Relaxed structures from a DFT study of the aqueous equilibrium [Pb(C3H4N2)(H2O)3]²⁺ ⇌ [Pb(C3H4N2)(OH)(H2O)2]⁺ + H⁺; ligand, in any protonation state: imidazole

They can include metastable forms and fragments. Learned potentials proposed many of the starting structures.

A dissolved species (3 C, 12 H, 2 N, 4 O and 1 Pb atoms, charge +2, singlet), relaxed in B3LYP-D4 in a continuum of water:
22
pbc="F F F"
Pb 1.018 -1.048 -1.165
C -1.737 1.081 1.859
C -1.306 -0.012 1.15
N -0.24 0.364 0.357
C -0.027 1.657 0.577
N -0.914 2.119 1.479
H -2.537 1.211 2.582
H -1.688 -1.03 1.158
H 0.741 2.271 0.111
O 0.592 1.125 -2.586
O -1.449 -1.852 -1.544
O 2.901 0.323 0.048
O 0.98 -2.515 1.003
H 1.246 -3.429 0.808
H 0.683 0.95 -3.536
H -2.086 -1.12 -1.585
H 2.764 0.349 1.01
H -0.963 3.079 1.818
H -0.306 1.48 -2.482
H 0.099 -2.594 1.405
H -1.535 -2.306 -2.398
H 3.766 -0.101 -0.069

A dissolved species (3 C, 14 H, 2 N, 5 O and 1 Pb atoms, charge +2, singlet), relaxed in B3LYP-D4 in a continuum of water:
25
pbc="F F F"
Pb 0.572 -1.124 -1.034
C -1.485 1.797 1.87
C -1.362 0.597 1.217
N -0.264 0.659 0.38
C 0.268 1.867 0.521
N -0.447 2.579 1.414
H -2.203 2.157 2.602
H -1.979 -0.294 1.29
H 1.147 2.247 0.006
O 2.885 0.085 -0.393
O -1.744 -0.461 -2.206
O 1.6 -1.627 1.475
O -1.317 -2.545 0.259
O 0.817 0.938 -2.692
H 1.766 -2.561 1.677
H 3.62 -0.26 -0.924
H -0.998 -2.764 1.15
H 1.421 0.747 -3.427
H -2.124 -1.196 -2.714
H 1.016 -1.317 2.186
H -2.422 -0.241 -1.546
H -0.069 0.954 -3.092
H 2.958 -0.369 0.466
H -0.247 3.537 1.699
H -1.411 -3.404 -0.184

A dissolved species (3 C, 10 H, 2 N, 3 O and 1 Pb atoms, charge +2, singlet), relaxed in B3LYP-D4 in a continuum of water:
19
pbc="F F F"
Pb -0.25 0.919 -1.872
C -1.476 -2.161 1.293
C -1.59 -1.509 0.091
N -0.581 -0.57 0
C 0.131 -0.648 1.119
N -0.385 -1.6 1.92
H -2.061 -2.956 1.749
H -2.319 -1.649 -0.704
H 1.001 -0.045 1.37
O 1.639 -0.821 -2.204
O -1.484 2.411 -0.162
O 1.607 1.827 -0.493
H -0.024 -1.857 2.837
H 2.091 -1.043 -1.373
H 2.343 -0.512 -2.798
H -1.371 3.363 -0.32
H -1.184 2.269 0.751
H 1.453 2.753 -0.24
H 2.458 1.827 -0.965

A dissolved species (3 C, 8 H, 2 N, 2 O and 1 Pb atoms, charge +2, singlet), relaxed in B3LYP-D4 in a continuum of water:
16
pbc="F F F"
Pb 1.118 -2.107 -0.015
C -0.483 1.798 1.745
C 0.513 0.918 1.407
N -0.058 -0.165 0.764
C -1.369 0.05 0.713
N -1.655 1.229 1.297
H -0.463 2.759 2.252
H 1.584 0.986 1.577
H -2.114 -0.609 0.272
O 2.399 -0.386 -1.246
O -0.586 -1.992 -1.801
H 1.844 0.3 -1.657
H -0.359 -2.552 -2.563
H -0.71 -1.098 -2.164
H -2.589 1.628 1.39
H 2.929 -0.759 -1.971

A dissolved species (3 C, 14 H, 2 N, 5 O and 1 Pb atoms, charge +2, singlet), relaxed in B3LYP-D4 in a continuum of water:
25
pbc="F F F"
Pb 0.972 -1.374 -0.128
C -1.114 2.582 0.971
C -0.324 1.494 1.244
N -0.279 0.686 0.125
C -1.022 1.269 -0.808
N -1.541 2.416 -0.328
H -1.405 3.439 1.572
H 0.207 1.243 2.158
H -1.197 0.897 -1.815
O 2.711 -0.143 1.408
O 2.379 0.347 -1.568
O -0.212 -1.314 -2.618
O 0.111 -1.572 2.388
O -1.687 -2.174 -0.38
H -0.851 -1.45 2.437
H -1.014 -1.726 -2.245
H 2.3 0.163 2.233
H 1.799 0.775 -2.219
H -1.86 -3.08 -0.08
H 3.056 -0.102 -2.1
H -2.297 -1.619 0.132
H -2.149 3.049 -0.846
H 2.98 0.667 0.946
H 0.26 -2.476 2.708
H 0.179 -1.994 -3.188

A dissolved species with 12 outer waters (3 C, 38 H, 2 N, 17 O and 1 Pb atoms, charge +2, singlet), relaxed in B3LYP-D4 in a continuum of water:
61
pbc="F F F"
Pb 0.494 0.213 -1.002
C -2.224 2.891 1.63
C -1.658 1.69 1.279
N -0.848 1.885 0.178
C -0.917 3.172 -0.134
N -1.741 3.809 0.722
H -2.91 3.167 2.425
H -1.777 0.716 1.743
H -0.395 3.658 -0.954
O 2.338 1.436 0.618
O -1.186 0.695 -2.975
O 1.448 -1.672 0.892
O -1.737 -1.068 -0.317
O 1.261 2.376 -2.345
H 0.96 -2.517 0.75
H 2.814 2.072 0.04
H -1.751 -1.34 0.633
H 2.205 2.558 -2.117
H -1.316 -0.169 -3.429
H 1.143 -1.343 1.774
H -2.047 0.852 -2.528
H 1.254 2.164 -3.291
H 2.989 0.711 0.76
H -1.967 4.802 0.696
H -1.736 -1.914 -0.825
O 5.045 0.306 -1.59
H 4.663 -0.184 -0.823
H 4.793 -0.207 -2.372
O 1.145 1.953 3.023
H 0.31 2.417 2.852
H 1.577 1.872 2.138
O 3.779 2.693 -1.384
H 4.322 1.874 -1.527
H 4.383 3.448 -1.443
O -1.588 -3.392 -1.807
H -2.389 -3.937 -1.789
H -1.619 -2.915 -2.675
O -1.628 -2 2.242
H -2.408 -2.004 2.816
H -0.928 -1.489 2.721
O -1.842 -1.806 -4.007
H -1.67 -2.094 -4.916
H -2.814 -1.606 -3.958
O -3.548 0.536 -1.498
H -3.985 1.175 -0.916
H -2.98 -0.032 -0.917
O -4.423 -1.126 -3.51
H -4.88 -0.619 -4.199
H -4.237 -0.476 -2.791
O 0.51 -0.706 3.274
H 0.944 -1.065 4.082
H 0.702 0.264 3.253
O -0.208 -3.885 0.663
H -0.816 -3.403 1.261
H -0.608 -3.78 -0.223
O 3.957 -0.822 0.676
H 3.1 -1.32 0.756
H 4.515 -1.112 1.413
O 1.666 -1.817 5.527
H 2.393 -2.42 5.304
H 2.069 -1.165 6.123

A dissolved species with 12 outer waters (3 C, 34 H, 2 N, 15 O and 1 Pb atoms, charge +2, singlet), relaxed in B3LYP-D4 in a continuum of water:
55
pbc="F F F"
Pb -1.269 0.374 -2.498
C -2.422 -2.821 0.62
C -2.663 -2.076 -0.51
N -1.525 -1.354 -0.814
C -0.621 -1.651 0.112
N -1.126 -2.534 0.99
H -3.045 -3.514 1.178
H -3.565 -2.011 -1.114
H 0.384 -1.25 0.178
O 0.622 -1.126 -3.435
O -2.677 1.662 -0.796
O 0.565 1.134 -1.077
H -0.592 -2.888 1.792
H 0.935 -1.83 -2.818
H 1.402 -0.529 -3.53
H -2.275 2.563 -0.667
H -2.684 1.245 0.097
H 0.306 1.241 -0.115
H 1.343 0.515 -1.057
O -0.898 3.808 2.25
H -0.491 4.495 2.8
H -1.714 3.526 2.725
O 2.705 -0.524 -0.771
H 2.414 -1.425 -1.041
H 2.625 -0.507 0.216
O 2.194 -0.387 1.934
H 1.423 0.222 1.882
H 1.823 -1.237 2.251
O 3.581 -4.582 -2.942
H 3.533 -4.513 -3.909
H 4.494 -4.331 -2.726
O -3.202 2.727 3.375
H -3.199 2.596 4.337
H -4.027 3.206 3.191
O 0.012 1.301 1.523
H -0.127 2.228 1.824
H -0.873 0.884 1.637
O 0.772 3.713 -1.985
H 0.84 2.775 -1.686
H 1.571 4.145 -1.649
O -2.623 0.576 1.746
H -2.953 1.238 2.395
H -3.06 -0.265 1.947
O 2.9 0.496 -3.402
H 3.028 0.293 -2.453
H 2.665 1.436 -3.421
O 1.76 -2.955 -1.714
H 2.413 -3.56 -2.147
H 1.232 -3.509 -1.12
O -1.534 4.11 -0.458
H -0.694 4.057 -0.969
H -1.268 4.095 0.487
O 1.04 -2.846 2.846
H 1.62 -3.607 2.683
H 0.924 -2.83 3.809

A dissolved species with 12 outer waters (3 C, 40 H, 2 N, 18 O and 1 Pb atoms, charge +2, singlet), relaxed in B3LYP-D4 in a continuum of water:
64
pbc="F F F"
Pb 0.037 -0.042 -0.55
C 3.48 -3.114 -0.587
C 2.882 -1.944 -0.191
N 1.609 -1.894 -0.722
C 1.435 -3.005 -1.426
N 2.547 -3.764 -1.366
H 4.463 -3.533 -0.388
H 3.279 -1.145 0.429
H 0.538 -3.279 -1.975
O 0.177 -0.093 -3.238
O -1.563 -1.901 -1.371
O 1.319 1.17 1.69
O 2.366 1.188 -1.33
O 0.039 3.446 0.92
O -0.646 -1.49 1.54
H 2.67 -4.668 -1.82
H 1.118 -0.278 -3.449
H 0.018 0.854 -3.489
H -1.941 -1.835 -2.277
H -2.246 -2.245 -0.761
H 1.005 0.937 2.592
H 0.893 2.04 1.477
H 2.718 0.642 -2.067
H 3.044 1.193 -0.613
H 0.353 3.542 -0.008
H -0.866 3.065 0.851
H 0.13 -1.75 2.094
H -1.138 -0.822 2.082
O -2.444 2.194 0.873
H -3.232 2.785 0.966
H -2.574 1.716 0.039
O 1.068 3.507 -1.679
H 1.663 4.246 -1.876
H 1.648 2.705 -1.589
O -0.336 2.517 -3.813
H -1.28 2.707 -3.707
H 0.109 2.975 -3.057
O 3.897 1.25 0.943
H 4.282 2.116 1.143
H 3.001 1.255 1.371
O -2.91 -2.831 0.919
H -2.019 -2.529 1.229
H -2.914 -3.794 1.024
O 2.938 -0.491 -3.464
H 3.294 -1.358 -3.212
H 3.449 -0.22 -4.243
O -4.604 3.844 1.163
H -4.344 4.771 1.291
H -5.132 3.631 1.95
O 0.285 0.424 4.169
H -0.661 0.44 3.886
H 0.35 0.995 4.949
O -4.337 -1.279 2.722
H -4.56 -1.793 3.512
H -3.917 -1.923 2.103
O -2.132 0.362 2.907
H -2.961 -0.174 2.945
H -2.28 1.042 2.207
O -2.041 -1.453 -4.045
H -1.851 -2.22 -4.607
H -1.171 -1 -3.919
O 1.462 -1.897 3.245
H 1.396 -2.661 3.837
H 1.135 -1.133 3.77

A dissolved species (3 C, 9 H, 2 N, 3 O and 1 Pb atoms, charge +1, singlet), relaxed in B3LYP-D4 in a continuum of water:
18
pbc="F F F"
Pb -0.55 0.148 2.131
C -0.763 0.513 -2.469
C -1.136 0.834 -1.187
N -0.367 0.102 -0.304
C 0.453 -0.647 -1.028
N 0.24 -0.422 -2.341
H -1.112 0.859 -3.438
H -1.896 1.534 -0.845
H 1.194 -1.345 -0.644
O 1.584 -0.495 2.256
O -1.09 -2.413 1.558
O 0.315 2.579 1.486
H -0.391 -2.771 0.987
H 0.713 3.018 2.255
H 2.076 -0.175 1.484
H 0.741 -0.873 -3.106
H 1.038 2.511 0.841
H -1.05 -2.956 2.362

A dissolved species (3 C, 5 H, 2 N, 1 O and 1 Pb atoms, charge +1, singlet), relaxed in B3LYP-D4 in a continuum of water:
12
pbc="F F F"
Pb 1.684 1.574 1.685
C -1.129 -1.684 0.102
C -0.364 -1.074 1.063
N 0.221 0.052 0.514
C -0.179 0.125 -0.752
N -0.995 -0.908 -1.03
H -1.745 -2.579 0.12
H -0.193 -1.364 2.097
H 0.1 0.894 -1.47
O 1.738 2.629 -0.24
H -1.44 -1.081 -1.931
H 2.301 3.416 -0.158

A dissolved species (3 C, 9 H, 2 N, 3 O and 1 Pb atoms, charge +1, singlet), relaxed in B3LYP-D4 in a continuum of water:
18
pbc="F F F"
Pb 1.212 1.861 0.093
C -1.207 -2.102 -0.176
C -0.723 -1.008 0.497
N 0.036 -0.251 -0.372
C 0.015 -0.867 -1.546
N -0.727 -1.991 -1.463
H -1.835 -2.932 0.137
H -0.867 -0.718 1.535
H 0.515 -0.536 -2.455
O 0.481 1.727 2.196
O 2.934 0.184 1.159
O -1.262 2.768 -0.313
H 2.466 -0.567 1.56
H -1.405 2.993 -1.247
H -0.339 2.24 2.271
H 3.505 -0.216 0.483
H -0.899 -2.644 -2.226
H -1.901 2.06 -0.131

A dissolved species (3 C, 9 H, 2 N, 3 O and 1 Pb atoms, charge +1, singlet), relaxed in B3LYP-D4 in a continuum of water:
18
pbc="F F F"
Pb -0.187 -0.488 2.152
C 0.274 0.749 -2.302
C 0.585 -0.021 -1.209
N -0.21 0.369 -0.15
C -0.985 1.354 -0.586
N -0.718 1.608 -1.884
H 0.661 0.763 -3.318
H 1.316 -0.819 -1.112
H -1.731 1.892 -0.004
O 1.304 -2.018 1.504
O -1.899 -2.214 1.086
O 2.064 0.886 2.155
H -1.177 2.317 -2.454
H 0.837 -2.843 1.3
H -1.703 -2.323 0.141
H -2.81 -1.878 1.11
H 2.481 0.833 1.279
H 1.9 1.833 2.293

A dissolved species (3 C, 11 H, 2 N, 4 O and 1 Pb atoms, charge +1, singlet), relaxed in B3LYP-D4 in a continuum of water:
21
pbc="F F F"
Pb 1.38 0.955 -0.163
C -2.396 -1.544 -0.156
C -1.529 -0.642 -0.744
N -0.489 -0.441 0.138
C -0.772 -1.223 1.209
N -1.91 -1.907 1.081
H -3.33 -1.946 -0.55
H -1.576 -0.137 -1.707
H -0.121 -1.274 2.083
O 2.561 -1.165 0.86
O -0.559 2.544 -1.013
O 0.794 1.498 2.355
O 1.422 -0.366 -2.46
H 2.037 -1.971 0.721
H 0.601 -0.864 -2.603
H -0.15 1.379 2.548
H -1.42 2.311 -0.631
H 3.404 -1.336 0.41
H 0.979 2.425 2.577
H -0.405 3.463 -0.739
H 1.479 0.239 -3.218

A dissolved species (3 C, 9 H, 2 N, 3 O and 1 Pb atoms, charge +1, singlet), relaxed in B3LYP-D4 in a continuum of water:
18
pbc="F F F"
Pb 0.595 0.287 -1.824
C -1.471 0.36 2.202
C -0.979 -0.331 1.111
N -0.451 0.602 0.245
C -0.647 1.803 0.846
N -1.258 1.71 2.028
H -1.959 -0.036 3.094
H -0.962 -1.397 0.893
H -0.328 2.742 0.389
O 2.605 1.196 -0.425
O 1.617 -1.759 -0.81
O -1.249 -1.55 -2.097
H -1.907 -1.519 -1.382
H 1.044 -2.531 -0.959
H 2.291 1.673 0.362
H 3.135 1.846 -0.915
H 1.684 -1.677 0.156
H -1.761 -1.419 -2.912

A dissolved species (3 C, 7 H, 2 N, 2 O and 1 Pb atoms, charge +1, singlet), relaxed in B3LYP-D4 in a continuum of water:
15
pbc="F F F"
Pb 1.048 -0.423 -1.877
C -2.314 -0.662 1.108
C -1.736 -0.146 -0.036
N -0.486 -0.719 -0.151
C -0.369 -1.552 0.916
N -1.444 -1.55 1.704
H -3.296 -0.446 1.53
H -2.112 0.572 -0.763
H 0.526 -2.15 1.093
O 2.626 -0.215 0.038
O 0.436 1.975 -1.594
H 2.262 0.284 0.79
H 1.14 2.574 -1.896
H 3.452 0.239 -0.198
H 0.268 2.219 -0.667

A dissolved species (3 C, 9 H, 2 N, 3 O and 1 Pb atoms, charge +1, singlet), relaxed in B3LYP-D4 in a continuum of water:
18
pbc="F F F"
Pb -0.744 2.063 -0.051
C 0.898 -2.263 0.029
C 0.03 -1.296 -0.412
N 0.309 -0.115 0.245
C 1.324 -0.355 1.067
N 1.703 -1.645 0.961
H 1.013 -3.312 -0.23
H -0.767 -1.368 -1.148
H 1.796 0.364 1.733
O 0.914 2.015 -2.142
O -2.364 1.037 1.807
O -2.091 0.966 -1.45
H 1.834 2.149 -1.862
H -2.756 1.591 -1.779
H -1.943 1.026 2.681
H 0.906 1.126 -2.534
H -2.521 0.101 1.599
H 2.459 -2.083 1.485

A dissolved species (3 C, 9 H, 2 N, 3 O and 1 Pb atoms, charge +1, singlet), relaxed in B3LYP-D4 in a continuum of water:
18
pbc="F F F"
Pb 0.212 -0.89 -2.015
C -0.516 1.209 2.048
C -0.891 0.413 0.995
N 0.164 0.319 0.11
C 1.158 1.042 0.611
N 0.781 1.593 1.783
H -1.042 1.53 2.943
H -1.836 -0.095 0.818
H 2.14 1.184 0.162
O -1.327 -2.277 -1.191
O 1.917 -2.24 -0.481
O -1.926 0.651 -2.434
H 2.399 -2.913 -0.988
H -1.162 -2.423 -0.246
H -2.374 0.822 -1.589
H 2.606 -1.647 -0.14
H -1.665 1.53 -2.754
H 1.361 2.192 2.368

A dissolved species with 12 outer waters (3 C, 33 H, 2 N, 15 O and 1 Pb atoms, charge +1, singlet), relaxed in B3LYP-D4 in a continuum of water:
54
pbc="F F F"
Pb 0.11 0.225 2.605
C -0.082 2.063 -1.664
C 0.563 1.349 -0.681
N -0.24 1.32 0.44
C -1.341 2 0.144
N -1.279 2.464 -1.119
H 0.204 2.314 -2.682
H 1.536 0.867 -0.703
H -2.187 2.165 0.808
O 1.376 -1.449 1.743
O -1.721 -1.3 1.439
O 2.335 1.464 2.315
H -2.016 3.01 -1.596
H 0.866 -2.271 1.877
H -1.478 -1.332 0.48
H -2.629 -0.907 1.45
H 2.903 1.123 1.578
H 2.084 2.376 2.038
O 4.823 -3.1 0.826
H 4.734 -4.052 0.984
H 4.494 -2.67 1.656
O -3.394 3.822 -2.481
H -3.158 4.475 -3.159
H -4.066 4.258 -1.934
O 1.518 3.989 1.443
H 1.422 3.86 0.485
H 0.607 4.101 1.756
O 0.828 -3.174 -1.83
H 1.577 -2.717 -1.364
H 0.735 -4.028 -1.383
O -4.22 -0.214 1.128
H -4.151 -0.316 0.142
H -4.222 0.742 1.286
O -0.55 -3.628 2.299
H -0.667 -4.31 1.62
H -1.13 -2.884 2.013
O 2.728 -1.766 -0.471
H 2.164 -1.64 0.359
H 3.463 -2.343 -0.164
O -1.121 -1.37 -1.248
H -0.644 -0.548 -1.449
H -0.476 -2.09 -1.475
O -3.845 -0.735 -1.507
H -2.9 -0.999 -1.516
H -3.923 0 -2.16
O 3.707 -1.785 2.966
H 2.809 -1.625 2.542
H 4.097 -0.903 3.066
O 3.975 0.581 0.293
H 4.005 1.232 -0.424
H 3.558 -0.222 -0.104
O -4.179 1.285 -3.368
H -3.898 2.19 -3.104
H -3.707 1.105 -4.195

A dissolved species with 12 outer waters (3 C, 35 H, 2 N, 16 O and 1 Pb atoms, charge +1, singlet), relaxed in B3LYP-D4 in a continuum of water:
57
pbc="F F F"
Pb 0.819 2.131 -0.511
C -2.665 1.89 2.508
C -1.593 2.516 1.917
N -1.363 1.939 0.685
C -2.274 0.983 0.538
N -3.08 0.929 1.615
H -3.159 2.043 3.464
H -0.979 3.332 2.293
H -2.36 0.312 -0.314
O -0.324 1.725 -2.453
O 2.633 0.732 -2.132
O -0.363 4.629 -0.818
O 0.616 -0.352 0.131
H -3.813 0.209 1.78
H -1.127 2.268 -2.468
H 3.528 0.779 -1.735
H 2.587 1.329 -2.911
H 0.163 5.322 -0.387
H -1.188 4.6 -0.308
H 0.21 -0.45 1.026
H 1.525 -0.74 0.215
O 1.609 2.126 -4.292
H 1.576 1.332 -4.868
H 0.825 2.027 -3.683
O -0.78 -0.902 -2.2
H -0.702 0.074 -2.399
H -0.402 -0.931 -1.294
O -2.353 -2.589 2.761
H -2.328 -3.03 3.624
H -1.611 -1.937 2.785
O -4.722 -1.279 2.136
H -3.933 -1.799 2.418
H -5.277 -1.18 2.941
O 2.897 -3.338 -1.521
H 2.288 -4.055 -1.289
H 2.406 -2.784 -2.181
O 4.908 0.469 -0.571
H 5.173 1.203 0.006
H 5.738 0.122 -0.934
O 2.218 -1.75 3.044
H 2.822 -1.29 3.646
H 2.614 -1.644 2.146
O 1.676 -1.568 -3.227
H 0.737 -1.449 -2.933
H 2.119 -0.78 -2.822
O 3.089 -1.438 0.444
H 3.771 -0.801 0.14
H 3.08 -2.171 -0.222
O -0.288 -0.759 2.693
H -0.435 0.075 3.165
H 0.614 -1.077 2.957
O -6.381 -0.901 4.362
H -5.894 -0.663 5.167
H -6.872 -1.702 4.606
O 1.622 -0.329 -5.708
H 0.788 -0.543 -6.155
H 1.613 -0.867 -4.879
